Relaxed crystal structures

HgCdS4 (P21/c), relaxed in r2SCAN+rVV10:
{"group": "P2_1/c", "cell": {"a": 6.365, "b": 6.358, "c": 6.35, "beta": 90.41}, "sites": [["Cd", "2a", 0, 0, 0], ["Hg", "2d", 0.5, 0, 0.5], ["S", "4e", 0.4021, 0.4088, 0.4072], ["S", "4e", 0.0897, 0.5968, 0.9045]]}

Mg3HgS8 (R-3), relaxed in r2SCAN+rVV10:
{"group": "R-3", "cell": {"a": 8.676, "c": 10.75}, "sites": [["Hg", "3a", 0, 0, 0], ["Mg", "9e", 0.5, 0, 0], ["S", "6c", 0, 0, 0.4022], ["S", "18f", 0.2424, 0.9658, 0.8599]]}

HgCd7S16 (R-3), relaxed in r2SCAN+rVV10:
{"group": "R-3", "cell": {"a": 8.936, "c": 21.948}, "sites": [["Hg", "3a", 0, 0, 0], ["Cd", "3b", 0, 0, 0.5], ["Cd", "9d", 0.5, 0, 0.5], ["Cd", "9e", 0.5, 0, 0], ["S", "6c", 0, 0, 0.2024], ["S", "6c", 0, 0, 0.2973], ["S", "18f", 0.7667, 0.0399, 0.9316], ["S", "18f", 0.7703, 0.0396, 0.4324]]}

HgS (C2/c), relaxed in r2SCAN+rVV10:
{"group": "C2/c", "cell": {"a": 7.101, "b": 4.208, "c": 7.233, "beta": 115.8}, "sites": [["Hg", "4a", 0, 0, 0], ["S", "4e", 0, 0.3659, 0.25]]}

HgS (I41/acd), relaxed in r2SCAN+rVV10:
{"group": "I4_1/acd", "origin": 2, "cell": {"a": 7.673, "c": 12.654}, "sites": [["Hg", "16c", 0, 0, 0], ["S", "16e", 0.0602, 0, 0.25]]}

HgS (C2/c), relaxed in r2SCAN+rVV10:
{"group": "C2/c", "cell": {"a": 7.102, "b": 4.21, "c": 13.24, "beta": 105.27}, "sites": [["Hg", "4c", 0.25, 0.25, 0], ["Hg", "4e", 0, 0.1539, 0.25], ["S", "8f", 0.1856, 0.601, 0.1274]]}
